Relaxed structures from a DFT study of a vacancy of O at the 180° domain wall on (100) in polar orthorhombic (Pca21) HfO2

They can include metastable forms and reference structures, such as a clean host or a free molecule. Learned potentials proposed many of the starting structures, and made any amorphous part.

The defect with the wall at one place (Hf64O127, charge +2), relaxed in r2SCAN+rVV10:
191
Lattice="5.0433 5.0175 0 -5.0433 5.0175 0 0.0001 -0.3324 41.897" pbc="T T T"
O -1.296 3.895 0.119
O 3.747 3.895 0.12
O -3.854 6.084 0.492
O 1.189 6.084 0.492
Hf -0.224 2.419 1.159
Hf -0.224 7.437 1.159
Hf -2.704 4.74 1.491
Hf 2.339 4.739 1.492
O -1.037 5.822 2.098
O 4.006 5.822 2.098
O 1.067 3.369 2.498
O 1.067 8.387 2.498
O -1.464 3.397 2.73
O -1.464 8.415 2.73
O -3.488 5.752 3.2
O 1.555 5.752 3.2
Hf -0.208 4.746 3.771
Hf -0.208 9.764 3.77
Hf 2.327 2.384 4.1
Hf 2.327 7.401 4.1
O -0.924 1.395 4.662
O -0.924 6.413 4.662
O 1.069 3.751 5.134
O 1.069 8.768 5.134
O -1.451 3.754 5.341
O 3.592 3.754 5.341
O -3.427 6.408 5.846
O 1.616 6.409 5.846
Hf -0.192 2.384 6.381
Hf -0.192 7.402 6.381
Hf -2.709 4.723 6.711
Hf 2.334 4.723 6.711
O -0.894 5.707 7.262
O 4.15 5.707 7.263
O 1.084 3.349 7.764
O 1.084 8.366 7.765
O -1.439 3.345 7.959
O -1.439 8.363 7.959
O -3.414 5.699 8.473
O 1.629 5.7 8.473
Hf -0.178 4.705 8.989
Hf -0.178 9.723 8.989
Hf 2.341 2.371 9.32
Hf 2.341 7.389 9.321
O -0.897 1.364 9.888
O -0.896 6.382 9.887
O 1.083 3.722 10.385
O 1.083 8.74 10.386
O -1.433 3.724 10.589
O 3.611 3.723 10.589
O -3.417 6.379 11.074
O 1.625 6.379 11.074
Hf -0.173 2.338 11.601
Hf -0.174 7.356 11.601
Hf -2.704 4.701 11.932
Hf 2.339 4.701 11.931
O -0.929 5.7 12.538
O 4.114 5.7 12.539
O 1.098 3.331 12.993
O 1.097 8.348 12.997
O -1.42 3.307 13.221
O -1.42 8.325 13.221
O -3.516 5.745 13.643
O 1.531 5.744 13.642
Hf -0.136 4.661 14.211
Hf -0.138 9.679 14.211
Hf 2.353 2.337 14.543
Hf 2.353 7.354 14.543
O -1.284 5.989 15.246
O 3.764 5.994 15.251
O -3.764 3.801 15.614
O 1.277 3.797 15.607
O -1.222 3.518 15.833
O -1.222 8.535 15.835
O 1.35 1.341 16.239
O 1.343 6.359 16.234
Hf -2.3 4.986 16.816
Hf 2.74 4.989 16.819
Hf 0.174 2.667 17.153
Hf 0.184 7.696 17.155
O -1.477 1.566 17.84
O -1.455 6.571 17.837
O -3.566 4.007 18.245
O 1.471 4.002 18.224
O -1.049 3.997 18.442
O 3.997 4.004 18.441
O 0.966 1.627 18.948
O 0.968 6.655 18.95
Hf -2.289 2.611 19.437
Hf 2.757 2.6 19.412
Hf -4.813 4.97 19.779
Hf 0.213 4.984 19.757
O -1.59 5.947 20.4
O 3.472 5.961 20.4
O 1.492 3.602 20.85
O -3.557 3.584 20.921
O -1.036 3.571 21.04
O -1.036 8.569 21.023
O 0.933 0.908 21.607
O 0.93 5.934 21.594
Hf 2.751 4.912 22.016
Hf -2.29 4.947 22.061
Hf 0.283 2.67 22.356
Hf 0.217 7.628 22.396
O -1.479 1.537 23.021
O -1.587 6.617 22.996
O 1.508 4.013 23.499
O 3.986 3.945 23.594
O -1.014 3.961 23.616
O -3.549 3.986 23.657
O 0.931 1.713 24.18
O 0.932 6.66 24.225
Hf -2.253 2.526 24.556
Hf 2.787 2.584 24.693
Hf 0.055 0.091 24.875
Hf 0.239 4.918 25.022
O -1.543 5.92 25.618
O 3.34 5.854 25.57
O 1.458 3.485 26.127
O -1.263 3.465 26.225
O -0.845 8.552 26.225
O -4.101 5.696 26.672
O 0.965 5.889 26.782
Hf 2.756 4.807 27.363
Hf -2.294 4.922 27.36
Hf 0.185 2.483 27.678
Hf 0.094 7.409 27.759
O -1.569 1.463 28.191
O -1.68 6.554 28.242
O -3.556 3.72 28.442
O 1.448 3.85 28.715
O -1.054 3.857 28.846
O 3.965 3.835 28.917
O 0.908 1.449 29.32
O 0.87 6.49 29.431
Hf -2.362 2.5 29.938
Hf 2.677 2.518 30.042
Hf 0.158 4.813 30.344
Hf -4.936 4.88 30.334
O -1.659 5.807 30.789
O 3.356 5.819 30.799
O -3.647 3.49 31.229
O 1.392 3.438 31.351
O -1.126 3.445 31.488
O -1.123 8.498 31.529
O 0.848 0.817 32.001
O 0.851 5.807 32.032
Hf -2.384 4.807 32.587
Hf 2.659 4.818 32.636
Hf 0.126 7.48 32.943
Hf 0.132 2.482 32.962
O -1.677 1.493 33.421
O -1.689 6.507 33.406
O -3.653 3.838 33.912
O 1.393 3.85 33.963
O -1.133 3.841 34.123
O 3.912 3.827 34.141
O 0.845 1.473 34.63
O 0.838 6.498 34.636
Hf -2.385 2.471 35.225
Hf 2.662 2.465 35.232
Hf -4.907 4.804 35.555
Hf 0.139 4.804 35.562
O -1.673 5.789 36.044
O 3.368 5.792 36.041
O -3.648 3.431 36.555
O 1.397 3.423 36.569
O -1.123 3.439 36.762
O -1.122 8.459 36.768
O 0.869 0.778 37.229
O 0.873 5.797 37.23
Hf -2.384 4.8 37.841
Hf 2.661 4.8 37.843
Hf 0.151 2.435 38.173
Hf 0.149 7.452 38.173
O -1.615 1.44 38.689
O -1.616 6.458 38.688
O -3.639 3.793 39.172
O 1.405 3.795 39.177
O -1.124 3.816 39.403
O 3.919 3.815 39.405
O 0.985 1.359 39.79
O 0.983 6.378 39.791
Hf -2.4 2.454 40.448
Hf 2.643 2.454 40.45
Hf -4.878 4.772 40.784
Hf 0.166 4.771 40.784
O -1.241 1.11 41.397
O -1.241 6.127 41.397
O 1.241 3.292 41.785
O 1.241 8.31 41.784

The defect with the wall at one place (Hf64O127, charge +2), relaxed in r2SCAN+rVV10:
191
Lattice="5.0433 5.0175 0 -5.0433 5.0175 0 0.0001 -0.3324 41.897" pbc="T T T"
O -1.286 3.874 0.122
O 3.757 3.874 0.122
O -3.85 6.06 0.507
O 1.193 6.06 0.507
Hf -0.205 2.408 1.121
Hf -0.205 7.425 1.122
Hf -2.687 4.729 1.454
Hf 2.356 4.728 1.453
O -1.04 5.833 2.112
O 4.004 5.833 2.112
O 1.066 3.391 2.505
O 1.065 8.408 2.507
O -1.458 3.402 2.735
O -1.459 8.42 2.734
O -3.482 5.769 3.218
O 1.563 5.769 3.218
Hf -0.215 4.785 3.732
Hf 4.827 4.786 3.73
Hf 2.313 2.419 4.065
Hf 2.313 7.437 4.065
O -0.934 1.433 4.675
O -0.93 6.454 4.673
O 1.051 3.794 5.145
O 1.05 8.813 5.15
O -1.473 3.814 5.338
O 3.57 3.814 5.336
O -3.442 6.47 5.87
O 1.6 6.474 5.871
Hf -0.217 2.444 6.344
Hf -0.218 7.466 6.341
Hf -2.746 4.767 6.677
Hf 2.306 4.775 6.677
O -0.934 5.782 7.266
O 4.126 5.772 7.272
O 1.038 3.431 7.779
O 1.034 8.442 7.801
O -1.485 3.405 7.946
O -1.481 8.428 7.946
O -3.432 5.762 8.505
O 1.61 5.773 8.502
Hf -0.235 4.811 8.933
Hf 4.814 4.801 8.957
Hf 2.299 2.458 9.282
Hf 2.284 7.486 9.303
O -0.926 1.48 9.884
O -0.909 6.51 9.888
O 1.021 3.83 10.387
O -1.493 3.874 10.537
O 1.027 8.867 10.461
O 3.55 3.856 10.55
O -3.438 6.52 11.126
O 1.6 6.527 11.14
Hf -0.233 2.508 11.532
Hf -0.237 7.49 11.575
Hf -2.745 4.813 11.919
Hf 2.234 4.754 11.877
O -0.926 5.814 12.506
O 4.016 5.87 12.519
O 1.006 3.406 13.023
O -1.472 3.471 13.11
O 3.529 3.455 13.129
O 1.019 8.447 13.188
O 1.601 5.701 13.706
O -3.454 5.773 13.748
Hf 4.769 4.894 14.072
Hf -0.268 4.832 14.209
Hf 2.455 7.335 14.399
Hf 2.278 2.504 14.54
O -0.823 1.567 15.082
O -0.98 6.516 15.133
O 1.058 3.934 15.646
O -1.679 3.885 15.743
O 3.774 3.952 15.741
O 1.575 6.739 16.194
O 1.554 1.532 16.301
Hf -0.238 2.61 16.88
Hf -0.234 7.514 16.875
Hf 2.332 4.935 17.194
Hf -2.619 5.028 17.276
O -0.957 0.938 17.709
O -0.845 5.883 17.762
O 1.028 8.719 17.951
O 1.07 3.566 18.231
O -1.447 3.583 18.437
O 3.573 3.56 18.365
O 1.609 5.968 18.836
O -3.397 5.946 18.946
Hf 4.883 4.915 19.454
Hf -0.156 4.898 19.56
Hf -2.627 2.531 19.852
Hf 2.363 2.601 19.862
O -0.838 1.591 20.321
O -0.869 6.62 20.312
O -3.915 3.923 20.74
O 1.131 3.976 20.866
O 3.651 3.966 21.011
O -1.395 3.931 21.053
O 1.663 1.603 21.543
O 1.666 6.593 21.513
Hf -0.135 7.626 22.109
Hf -0.135 2.598 22.159
Hf 2.39 4.93 22.477
Hf -2.648 4.95 22.457
O -0.845 5.935 22.935
O -0.858 0.915 22.951
O 1.132 8.6 23.423
O 1.13 3.569 23.476
O -1.39 3.595 23.676
O 3.656 3.581 23.658
O -3.381 5.949 24.128
O 1.655 5.956 24.122
Hf -0.132 -0.058 24.748
Hf -0.136 4.966 24.755
Hf -2.661 2.594 25.076
Hf 2.377 2.595 25.084
O -0.897 1.604 25.59
O -0.899 6.625 25.593
O -3.911 3.967 26.059
O 1.13 3.976 26.074
O -1.389 3.987 26.308
O 3.655 3.989 26.302
O 1.538 1.541 26.686
O 1.542 6.56 26.684
Hf -0.107 2.647 27.365
Hf -0.105 7.663 27.362
Hf -2.668 4.974 27.69
Hf 2.373 4.973 27.691
O -1.28 1.324 28.303
O -1.28 6.342 28.302
O -3.759 3.515 28.679
O 1.284 3.513 28.684
O -1.218 3.781 28.921
O 3.825 3.78 28.918
O -3.705 5.981 29.274
O 1.336 5.981 29.273
Hf -2.307 2.328 29.97
Hf -2.306 7.346 29.97
Hf -4.864 4.658 30.294
Hf 0.18 4.657 30.295
O -1.481 5.742 30.892
O 3.561 5.742 30.892
O 1.456 3.301 31.294
O 1.455 8.32 31.292
O -1.063 3.327 31.533
O -1.062 8.345 31.532
O -4.075 5.696 31.984
O 0.97 5.696 31.984
Hf -2.311 4.693 32.578
Hf 2.732 4.692 32.579
Hf 0.198 2.326 32.906
Hf 0.198 7.343 32.906
O -1.595 1.346 33.461
O -1.595 6.364 33.461
O -3.594 3.711 33.925
O 1.45 3.711 33.926
O -1.069 3.711 34.144
O 3.974 3.711 34.144
O 0.921 1.351 34.633
O 0.921 6.368 34.633
Hf -2.33 2.363 35.192
Hf -2.33 7.381 35.192
Hf -4.854 4.695 35.516
Hf 0.189 4.695 35.516
O -1.607 5.703 36.068
O 3.436 5.703 36.068
O -3.599 3.343 36.556
O 1.445 3.343 36.556
O -1.08 3.346 36.773
O -1.08 8.364 36.773
O 0.914 0.693 37.241
O 0.915 5.71 37.24
Hf -2.338 4.728 37.802
Hf 2.705 4.728 37.802
Hf 0.191 2.36 38.13
Hf 0.191 7.377 38.13
O -1.578 1.364 38.713
O -1.578 6.382 38.713
O -3.61 3.731 39.168
O 1.433 3.731 39.168
O -1.092 3.754 39.406
O 3.951 3.754 39.406
O 1.012 1.311 39.81
O 1.012 6.329 39.81
Hf -2.375 2.405 40.412
Hf 2.668 2.405 40.412
Hf -4.862 4.729 40.741
Hf 0.181 4.729 40.74
O -1.222 1.074 41.418
O -1.222 6.092 41.418
O 1.258 3.268 41.784
O 1.258 8.285 41.784

The defect with the wall at one place (Hf64O127, charge +2), relaxed in r2SCAN+rVV10:
191
Lattice="5.0433 5.0175 0 -5.0433 5.0175 0 0.0001 -0.3324 41.897" pbc="T T T"
O -1.275 3.899 0.123
O 3.768 3.899 0.123
O -3.832 6.086 0.501
O 1.211 6.086 0.501
Hf -0.197 2.424 1.14
Hf -0.197 7.441 1.14
Hf -2.675 4.744 1.473
Hf 2.368 4.744 1.473
O -1.01 5.83 2.11
O 4.033 5.83 2.11
O 1.098 3.376 2.501
O 1.098 8.394 2.501
O -1.432 3.401 2.731
O -1.432 8.418 2.731
O -3.454 5.755 3.211
O 1.589 5.755 3.211
Hf -0.173 4.753 3.75
Hf -0.173 9.771 3.75
Hf 2.363 2.39 4.08
Hf 2.363 7.408 4.08
O -0.89 1.398 4.673
O -0.89 6.415 4.673
O 1.106 3.754 5.138
O 1.106 8.771 5.138
O -1.412 3.762 5.342
O 3.631 3.762 5.342
O -3.386 6.416 5.857
O 1.657 6.416 5.857
Hf -0.152 2.389 6.362
Hf -0.152 7.406 6.362
Hf -2.67 4.726 6.693
Hf 2.373 4.726 6.692
O -0.851 5.713 7.273
O 4.191 5.713 7.272
O 1.125 3.354 7.771
O 1.125 8.371 7.771
O -1.397 3.345 7.959
O -1.397 8.362 7.958
O -3.367 5.7 8.484
O 1.677 5.7 8.485
Hf -0.134 4.711 8.97
Hf -0.135 9.729 8.968
Hf 2.385 2.378 9.304
Hf 2.385 7.393 9.303
O -0.849 1.368 9.896
O -0.849 6.386 9.899
O 1.13 3.727 10.395
O 1.128 8.742 10.395
O -1.384 3.733 10.587
O 3.657 3.737 10.585
O -3.364 6.385 11.086
O 1.681 6.388 11.091
Hf -0.124 2.342 11.58
Hf -0.125 7.364 11.581
Hf -2.658 4.697 11.913
Hf 2.391 4.704 11.92
O 4.174 5.704 12.549
O -0.878 5.707 12.553
O 1.151 3.327 13.006
O 1.15 8.343 13.013
O -1.37 3.302 13.217
O -1.365 8.327 13.202
O -3.435 5.725 13.656
O 1.588 5.746 13.677
Hf -0.096 4.662 14.181
Hf -0.082 9.682 14.191
Hf 2.421 2.329 14.518
Hf 2.407 7.369 14.549
O -1.189 5.993 15.288
O 3.836 5.997 15.265
O -3.725 3.821 15.65
O 1.349 3.834 15.603
O -1.177 3.51 15.839
O -1.169 8.511 15.792
O 1.43 1.382 16.223
O 1.495 6.424 16.317
Hf -2.262 4.994 16.822
Hf 2.811 4.954 16.772
Hf 0.292 2.755 17.13
Hf 0.197 7.675 17.158
O -1.4 6.538 17.871
O -1.242 1.432 17.956
O 1.498 4.116 18.22
O -3.556 4.044 18.349
O 3.982 3.943 18.359
O -1.012 3.967 18.402
O 1.069 1.729 18.87
O 0.973 6.716 18.994
Hf -2.253 2.574 19.32
Hf -2.229 7.628 19.474
Hf -0.009 0.213 19.563
Hf 0.23 5.003 19.78
O 3.321 5.929 20.383
O -1.518 5.987 20.44
O 1.424 3.538 20.858
O -1.341 3.509 20.994
O -0.864 8.624 20.984
O 0.913 0.756 21.386
O 0.95 5.935 21.55
Hf 2.729 4.85 22.13
Hf -2.356 4.972 22.131
Hf 0.142 2.527 22.434
Hf 0.049 7.449 22.51
O -1.596 1.501 22.972
O -1.716 6.595 23.015
O -3.611 3.768 23.21
O 1.406 3.886 23.468
O -1.099 3.902 23.608
O 3.922 3.874 23.683
O 0.878 1.48 24.065
O 0.833 6.532 24.19
Hf -2.4 2.539 24.701
Hf 2.639 2.558 24.805
Hf 0.071 -0.099 25.094
Hf 0.119 4.857 25.103
O -1.695 5.849 25.555
O 3.321 5.861 25.565
O -3.684 3.532 25.996
O 1.354 3.482 26.111
O -1.162 3.485 26.25
O -1.158 8.538 26.292
O 0.814 0.861 26.761
O 0.815 5.848 26.796
Hf -2.417 4.847 27.35
Hf 2.625 4.859 27.397
Hf 0.098 2.525 27.724
Hf 0.093 7.523 27.707
O -1.714 1.537 28.181
O -1.726 6.552 28.166
O -3.683 3.878 28.68
O 1.363 3.89 28.729
O -1.161 3.885 28.881
O 3.884 3.872 28.899
O 0.805 1.516 29.401
O 0.799 6.542 29.408
Hf -2.413 2.51 29.985
Hf 2.633 2.504 29.991
Hf -4.938 4.845 30.323
Hf 0.109 4.845 30.329
O -1.718 5.815 30.795
O 3.323 5.819 30.793
O -3.676 3.464 31.326
O 1.369 3.457 31.339
O -1.149 3.467 31.508
O -1.148 8.487 31.514
O 0.815 0.8 32.026
O 0.818 5.818 32.028
Hf -2.407 4.822 32.597
Hf 2.638 4.822 32.599
Hf 0.118 2.488 32.937
Hf 0.116 7.505 32.937
O -1.701 1.501 33.419
O -1.701 6.518 33.418
O -3.662 3.852 33.952
O 1.382 3.854 33.956
O -1.142 3.845 34.136
O 3.902 3.844 34.139
O 0.831 1.489 34.642
O 0.83 6.507 34.643
Hf -2.391 2.473 35.211
Hf 2.652 2.473 35.212
Hf -4.907 4.809 35.543
Hf 0.136 4.809 35.543
O -1.675 5.8 36.052
O 3.368 5.8 36.052
O -3.646 3.436 36.568
O 1.397 3.436 36.57
O -1.122 3.444 36.772
O -1.121 8.462 36.773
O 0.872 0.781 37.24
O 0.873 5.799 37.24
Hf -2.379 4.809 37.825
Hf 2.665 4.809 37.825
Hf 0.159 2.446 38.155
Hf 0.159 7.463 38.155
O -1.603 1.442 38.7
O -1.603 6.46 38.7
O -3.625 3.796 39.179
O 1.418 3.797 39.18
O -1.112 3.822 39.41
O 3.932 3.822 39.41
O 0.996 1.369 39.802
O 0.996 6.386 39.802
Hf -2.382 2.453 40.433
Hf 2.661 2.453 40.433
Hf -4.86 4.773 40.766
Hf 0.183 4.773 40.766
O -1.224 1.112 41.411
O -1.224 6.129 41.411
O 1.261 3.299 41.788
O 1.261 8.317 41.788

The defect with the wall at one place (Hf64O127, charge +2), relaxed in r2SCAN+rVV10:
191
Lattice="5.0433 5.0175 0 -5.0433 5.0175 0 0.0001 -0.3324 41.897" pbc="T T T"
O -1.278 3.894 0.128
O 3.765 3.894 0.128
O -3.835 6.09 0.492
O 1.208 6.09 0.492
Hf -0.181 2.443 1.145
Hf -0.181 7.461 1.145
Hf -2.661 4.774 1.47
Hf 2.383 4.774 1.47
O -1.004 5.864 2.117
O 4.039 5.864 2.117
O 1.108 3.423 2.502
O 1.108 8.441 2.502
O -1.415 3.443 2.739
O -1.415 8.46 2.739
O -3.441 5.811 3.209
O 1.602 5.812 3.209
Hf -0.161 4.812 3.754
Hf -0.161 9.83 3.754
Hf 2.377 2.446 4.084
Hf 2.377 7.464 4.085
O -0.868 1.467 4.679
O -0.868 6.485 4.679
O 1.128 3.829 5.141
O 1.128 8.846 5.142
O -1.396 3.839 5.347
O 3.647 3.839 5.346
O -3.368 6.497 5.867
O 1.675 6.497 5.867
Hf -0.13 2.482 6.367
Hf -0.13 7.499 6.367
Hf -2.644 4.813 6.7
Hf 2.398 4.812 6.7
O -0.83 0.794 7.278
O -0.83 5.811 7.278
O 1.145 3.461 7.781
O 1.145 8.478 7.783
O -1.372 3.45 7.964
O -1.373 8.469 7.963
O -3.332 5.812 8.5
O 1.713 5.812 8.5
Hf -0.111 4.836 8.976
Hf 4.931 4.836 8.974
Hf 2.412 2.496 9.315
Hf 2.412 7.512 9.315
O -0.804 1.511 9.899
O -0.8 6.532 9.897
O -3.881 3.869 10.411
O 1.164 3.87 10.408
O -1.357 3.881 10.579
O 3.686 3.883 10.579
O -3.315 6.542 11.122
O 1.728 6.547 11.128
Hf -0.092 2.51 11.585
Hf -0.094 7.532 11.585
Hf -2.622 4.836 11.923
Hf 2.432 4.847 11.929
O -0.79 0.831 12.534
O -0.806 5.853 12.524
O 1.177 3.492 13.029
O 1.171 8.504 13.049
O -1.341 3.471 13.2
O -1.333 8.498 13.197
O -3.3 5.831 13.727
O 1.741 5.847 13.745
Hf -0.089 4.872 14.182
Hf 4.963 4.867 14.209
Hf 2.449 2.511 14.525
Hf -2.612 2.536 14.554
O -0.822 1.502 15.206
O -0.77 6.542 15.188
O 1.19 3.908 15.626
O -3.858 3.917 15.703
O -1.32 3.934 15.81
O 3.72 3.9 15.808
O -3.352 6.541 16.272
O 1.731 6.585 16.353
Hf -0.033 2.575 16.793
Hf -0.052 7.551 16.838
Hf 2.412 4.832 17.114
Hf -2.599 4.891 17.184
O -1.134 6.198 17.934
O -1.05 1.138 18.023
O 1.304 3.449 18.209
O -1.18 3.663 18.368
O 3.805 3.675 18.352
O 1.288 8.473 18.456
O -3.574 5.925 18.782
O 1.424 5.851 18.774
Hf -2.258 2.219 19.336
Hf -2.259 7.291 19.456
Hf 5.027 4.855 19.568
Hf 0.175 4.638 19.736
O 3.486 5.727 20.492
O -1.404 5.755 20.513
O 1.407 3.239 20.808
O -1.34 3.257 20.985
O -0.863 8.351 20.954
O -4.09 5.527 21.375
O 1.044 5.745 21.418
Hf 2.735 4.601 22.111
Hf -2.354 4.706 22.129
Hf 0.122 2.231 22.411
Hf 0.038 7.149 22.46
O 3.45 6.242 23.013
O -1.714 6.328 23.032
O -3.615 3.468 23.141
O 1.384 3.627 23.413
O -1.117 3.645 23.613
O -1.121 8.639 23.661
O 0.884 1.225 24.053
O 0.833 6.257 24.142
Hf -2.441 2.319 24.686
Hf -2.426 7.356 24.784
Hf 0.083 4.627 25.092
Hf 0.018 9.727 25.09
O -1.71 5.644 25.558
O 3.289 5.652 25.574
O 1.317 8.345 25.965
O 1.322 3.273 26.089
O -1.205 3.277 26.25
O -1.2 8.333 26.287
O 0.778 0.661 26.754
O 0.782 5.653 26.78
Hf -2.448 4.663 27.34
Hf 2.592 4.673 27.391
Hf 0.066 2.333 27.715
Hf 0.06 7.329 27.694
O -1.757 6.365 28.165
O 3.3 6.368 28.181
O -3.717 3.697 28.664
O 1.327 3.711 28.716
O -1.191 3.708 28.877
O 3.855 3.694 28.895
O 0.783 1.345 29.394
O 0.775 6.369 29.398
Hf -2.447 2.353 29.977
Hf -2.443 7.364 29.985
Hf 0.077 4.683 30.322
Hf 0.073 9.702 30.315
O -1.741 5.667 30.791
O 3.299 5.67 30.789
O 1.343 3.314 31.333
O 1.341 8.34 31.319
O -1.18 3.324 31.506
O -1.18 8.344 31.512
O 0.784 0.663 32.019
O 0.787 5.682 32.02
Hf -2.43 4.699 32.592
Hf 2.615 4.698 32.594
Hf 0.095 2.358 32.931
Hf 0.093 7.375 32.93
O -1.727 6.397 33.416
O 3.317 6.398 33.416
O -3.687 3.738 33.945
O 1.356 3.741 33.95
O -1.162 3.733 34.134
O 3.882 3.732 34.136
O 0.815 1.382 34.638
O 0.813 6.4 34.639
Hf -2.416 2.379 35.207
Hf 2.628 2.379 35.208
Hf -4.93 4.711 35.54
Hf 0.114 4.711 35.54
O -1.689 5.715 36.05
O 3.354 5.715 36.05
O -3.663 3.356 36.565
O 1.38 3.355 36.567
O -1.144 3.364 36.774
O -1.144 8.382 36.775
O 0.852 0.707 37.237
O 0.852 5.725 37.237
Hf -2.393 4.747 37.823
Hf 2.651 4.747 37.823
Hf 0.146 2.381 38.153
Hf 0.146 7.399 38.153
O -1.617 1.38 38.708
O -1.617 6.397 38.708
O -3.643 3.748 39.174
O 1.4 3.749 39.175
O -1.124 3.77 39.413
O 3.92 3.77 39.413
O 0.988 1.329 39.8
O 0.988 6.347 39.8
Hf -2.397 2.417 40.438
Hf 2.646 2.417 40.438
Hf -4.878 4.748 40.762
Hf 0.165 4.748 40.762
O -1.225 1.101 41.425
O -1.225 6.119 41.425
O 1.262 3.299 41.786
O 1.262 8.316 41.786

The defect with the wall at one place (Hf64O127, charge +2), relaxed in r2SCAN+rVV10:
191
Lattice="5.0433 5.0175 0 -5.0433 5.0175 0 0.0001 -0.3324 41.897" pbc="T T T"
O -1.28 3.899 0.119
O 3.763 3.899 0.12
O -3.84 6.081 0.506
O 1.203 6.081 0.506
Hf -0.212 2.414 1.137
Hf -0.212 7.432 1.137
Hf -2.691 4.73 1.473
Hf 2.353 4.73 1.473
O -1.027 5.818 2.106
O 4.017 5.818 2.106
O 1.077 3.362 2.501
O 1.077 8.379 2.501
O -1.454 3.385 2.729
O -1.454 8.403 2.729
O -3.475 5.737 3.213
O 1.568 5.737 3.213
Hf -0.199 4.738 3.748
Hf -0.199 9.756 3.748
Hf 2.335 2.375 4.08
Hf 2.335 7.393 4.08
O -0.919 1.381 4.668
O -0.918 6.398 4.668
O 1.071 3.733 5.14
O 1.071 8.751 5.14
O -1.447 3.745 5.339
O 3.596 3.744 5.339
O -3.417 6.397 5.858
O 1.626 6.397 5.858
Hf -0.19 2.365 6.36
Hf -0.191 7.382 6.361
Hf -2.71 4.701 6.692
Hf 2.333 4.701 6.691
O -0.887 5.683 7.265
O 4.157 5.684 7.264
O 1.081 3.328 7.773
O 1.081 8.345 7.774
O -1.444 3.315 7.951
O -1.445 8.334 7.952
O -3.405 5.668 8.491
O 1.639 5.668 8.491
Hf -0.183 4.682 8.965
Hf -0.184 9.701 8.964
Hf 2.337 2.35 9.305
Hf 2.337 7.367 9.303
O -0.888 1.349 9.88
O -0.884 6.369 9.879
O 1.075 3.696 10.4
O 1.073 8.714 10.401
O -1.442 3.711 10.568
O 3.602 3.709 10.57
O -3.396 6.365 11.114
O 1.647 6.368 11.115
Hf -0.186 2.316 11.575
Hf -0.185 7.338 11.573
Hf -2.717 4.65 11.912
Hf 2.335 4.657 11.915
O -0.889 5.645 12.502
O 4.17 5.636 12.507
O 1.079 3.281 13.018
O 1.075 8.296 13.03
O -1.447 3.262 13.179
O -1.443 8.287 13.189
O -3.399 5.614 13.735
O 1.639 5.62 13.731
Hf -0.191 4.645 14.167
Hf -0.183 9.652 14.193
Hf 2.342 2.298 14.52
Hf 2.327 7.325 14.53
O -0.908 1.285 15.14
O -0.89 6.319 15.14
O 1.067 3.649 15.626
O 1.075 8.674 15.672
O -1.436 3.686 15.781
O 3.61 3.668 15.822
O -3.423 6.313 16.332
O 1.627 6.319 16.344
Hf -0.186 2.303 16.772
Hf -0.178 7.281 16.819
Hf -2.7 4.625 17.142
Hf 2.279 4.566 17.125
O -0.942 5.664 17.812
O 3.997 5.74 17.863
O 1.075 3.177 18.249
O -1.406 3.286 18.359
O 1.089 8.244 18.357
O -1.453 8.289 18.419
O 1.536 5.538 18.866
O -3.473 5.591 18.913
Hf -0.192 9.663 19.343
Hf -0.179 4.574 19.455
Hf 2.516 7.088 19.583
Hf 2.373 2.225 19.773
O -1.18 6.011 20.539
O 3.867 5.962 20.511
O 1.314 3.702 20.85
O -1.374 3.514 20.984
O -0.959 8.6 21.044
O 1.475 6.631 21.303
O -3.703 6.172 21.401
Hf 2.799 4.939 22.12
Hf -2.229 4.984 22.177
Hf 0.191 2.568 22.419
Hf 0.135 7.527 22.502
O -1.459 1.498 23.044
O -1.502 6.55 23.11
O -3.604 3.921 23.256
O 1.46 3.958 23.407
O -1.046 3.917 23.649
O 3.964 3.925 23.666
O 0.973 1.562 24.088
O 0.992 6.528 24.095
Hf -2.311 2.564 24.73
Hf 2.711 2.595 24.791
Hf 0.188 4.917 25.098
Hf -4.878 4.965 25.064
O -1.602 5.911 25.592
O 3.425 5.911 25.59
O -3.612 3.568 25.988
O 1.427 3.545 26.087
O -1.085 3.539 26.264
O -1.081 8.581 26.279
O 0.898 0.901 26.75
O 0.911 5.918 26.761
Hf -2.349 4.888 27.356
Hf 2.702 4.893 27.388
Hf 0.165 2.555 27.716
Hf 0.157 7.566 27.701
O -1.641 1.57 28.185
O -1.651 6.586 28.176
O -3.622 3.911 28.678
O 1.424 3.923 28.712
O -1.1 3.915 28.885
O 3.945 3.908 28.895
O 0.871 1.545 29.396
O 0.864 6.567 29.396
Hf -2.355 2.539 29.981
Hf 2.692 2.535 29.987
Hf -4.881 4.878 30.32
Hf 0.164 4.877 30.322
O -1.662 5.846 30.796
O 3.38 5.848 30.793
O -3.624 3.492 31.32
O 1.42 3.486 31.33
O -1.097 3.496 31.506
O -1.096 8.516 31.509
O 0.866 0.828 32.024
O 0.869 5.847 32.023
Hf -2.36 4.844 32.594
Hf 2.684 4.844 32.595
Hf 0.161 2.511 32.932
Hf 0.16 7.528 32.932
O -1.658 1.523 33.416
O -1.658 6.54 33.416
O -3.622 3.874 33.947
O 1.422 3.876 33.95
O -1.103 3.866 34.132
O 3.94 3.865 34.133
O 0.866 1.509 34.64
O 0.865 6.527 34.641
Hf -2.356 2.491 35.207
Hf 2.688 2.491 35.208
Hf -4.875 4.828 35.537
Hf 0.169 4.828 35.538
O -1.647 5.815 36.049
O 3.397 5.815 36.049
O 1.425 3.45 36.564
O -3.618 3.45 36.563
O -1.093 3.459 36.766
O -1.093 8.477 36.766
O 0.896 0.794 37.238
O 0.897 5.812 37.238
Hf -2.357 4.818 37.819
Hf 2.687 4.818 37.819
Hf 0.177 2.455 38.15
Hf 0.177 7.473 38.15
O -1.589 1.455 38.694
O -1.589 6.473 38.694
O -3.611 3.806 39.175
O 1.432 3.806 39.175
O -1.099 3.831 39.404
O 3.944 3.831 39.404
O 1.005 1.375 39.801
O 1.005 6.393 39.801
Hf -2.374 2.462 40.426
Hf 2.669 2.462 40.426
Hf -4.853 4.778 40.762
Hf 0.19 4.778 40.762
O -1.225 1.11 41.401
O -1.225 6.128 41.401
O 1.258 3.294 41.785
O 1.258 8.311 41.785
